Relaxed crystal structures

Fe8Al2Si (C2/m), relaxed in r2SCAN:
{"group": "C2/m", "cell": {"a": 11.955, "b": 4.052, "c": 6.144, "beta": 117.67}, "sites": [["Fe", "4i", 0.0858, 0, 0.4488], ["Fe", "4i", 0.1803, 0, 0.8983], ["Fe", "4i", 0.3632, 0, 0.8289], ["Fe", "4i", 0.4638, 0, 0.2704], ["Al", "4i", 0.2807, 0, 0.3632], ["Si", "2a", 0, 0, 0]]}

Fe8Al2Si (C2/m), relaxed in PBEsol:
{"group": "C2/m", "cell": {"a": 11.656, "b": 3.89, "c": 6.087, "beta": 119.49}, "sites": [["Fe", "4i", 0.0854, 0, 0.4474], ["Fe", "4i", 0.1802, 0, 0.903], ["Fe", "4i", 0.3704, 0, 0.8324], ["Fe", "4i", 0.4564, 0, 0.275], ["Al", "4i", 0.2736, 0, 0.3643], ["Si", "2a", 0, 0, 0]]}
